Relaxed crystal structures

LaIrGe (I41md), relaxed in r2SCAN+rVV10:
{"group": "I4_1md", "cell": {"a": 4.351, "c": 14.226}, "sites": [["La", "4a", 0, 0, 0], ["Ir", "4a", 0, 0, 0.5932], ["Ge", "4a", 0, 0, 0.4211]]}

CsIrPtGe3 (P3m1), relaxed in r2SCAN+rVV10:
{"group": "P3m1", "cell": {"a": 4.169, "c": 9.038}, "sites": [["Cs", "1a", 0, 0, 0.5], ["Ge", "1a", 0, 0, 0.03], ["Ir", "1b", "1/3", "2/3", 0.0786], ["Pt", "1c", "2/3", "1/3", 0.8859], ["Ge", "1b", "1/3", "2/3", 0.7926], ["Ge", "1c", "2/3", "1/3", 0.2132]]}

CsIrPtGe3 (P3m1), no spin, relaxed in r2SCAN+rVV10:
{"group": "P3m1", "cell": {"a": 3.986, "c": 9.844}, "sites": [["Cs", "1a", 0, 0, 0.5], ["Ge", "1a", 0, 0, 0.0065], ["Ir", "1b", "1/3", "2/3", 0.1419], ["Pt", "1b", "1/3", "2/3", 0.8645], ["Ge", "1c", "2/3", "1/3", 0.2119], ["Ge", "1c", "2/3", "1/3", 0.7696]]}

Ge2TeS3 (C2), relaxed in r2SCAN+rVV10:
{"group": "C2", "cell": {"a": 10.732, "b": 5.678, "c": 5.989, "beta": 119.47}, "sites": [["Ge", "4c", 0.1274, 0, 0.3856], ["Te", "2a", 0, 0.7239, 0], ["S", "2b", 0, 0.2323, 0.5], ["S", "4c", 0.2537, 0.2497, 0.2861]]}

Ge2TeSeS2 (C2), relaxed in r2SCAN+rVV10:
{"group": "C2", "cell": {"a": 11.029, "b": 5.684, "c": 6.049, "beta": 120.26}, "sites": [["Ge", "4c", 0.1295, 0, 0.3834], ["Te", "2a", 0, 0.7227, 0], ["Se", "2b", 0, 0.2516, 0.5], ["S", "4c", 0.2533, 0.2504, 0.2874]]}

IrTlGe (P4/nmm), relaxed in r2SCAN+rVV10:
{"group": "P4/nmm", "origin": 2, "cell": {"a": 4.058, "c": 8.356}, "sites": [["Ir", "2a", 0.75, 0.25, 0], ["Ge", "2c", 0.25, 0.25, 0.1637], ["Tl", "2c", 0.25, 0.25, 0.6606]]}

RhInGe (P4/nmm), no spin, relaxed in r2SCAN+rVV10:
{"group": "P4/nmm", "origin": 2, "cell": {"a": 4.238, "c": 5.974}, "sites": [["Rh", "2a", 0.75, 0.25, 0], ["Ge", "2c", 0.25, 0.25, 0.2414], ["In", "2c", 0.25, 0.25, 0.6888]]}

RhTlGe (P4/nmm), no spin, relaxed in r2SCAN+rVV10:
{"group": "P4/nmm", "origin": 2, "cell": {"a": 4.042, "c": 8.29}, "sites": [["Rh", "2a", 0.75, 0.25, 0], ["Ge", "2c", 0.25, 0.25, 0.1611], ["Tl", "2c", 0.25, 0.25, 0.6573]]}

CsPd2TlGe2 (P4mm), relaxed in r2SCAN+rVV10:
{"group": "P4mm", "cell": {"a": 4.269, "c": 8.528}, "sites": [["Pd", "2c", 0.5, 0, 0], ["Ge", "1a", 0, 0, 0.1547], ["Ge", "1b", 0.5, 0.5, 0.8533], ["Tl", "1b", 0.5, 0.5, 0.28], ["Cs", "1a", 0, 0, 0.5967]]}

Ge2TeSeS2 (P1), relaxed in r2SCAN+rVV10:
{"group": "P1", "cell": {"a": 6.1, "b": 6.233, "c": 5.981, "alpha": 116.04, "beta": 115.48, "gamma": 56.03}, "sites": [["Ge", "1a", 0.128, 0.122, 0.385], ["Ge", "1a", 0.8646, 0.8799, 0.6127], ["Te", "1a", 0.2683, 0.7282, -0.008], ["S", "1a", 0.7688, 0.2289, 0.5016], ["Se", "1a", 0.0037, 0.497, 0.2633], ["S", "1a", 0.4913, 1.0005, 0.7147]]}
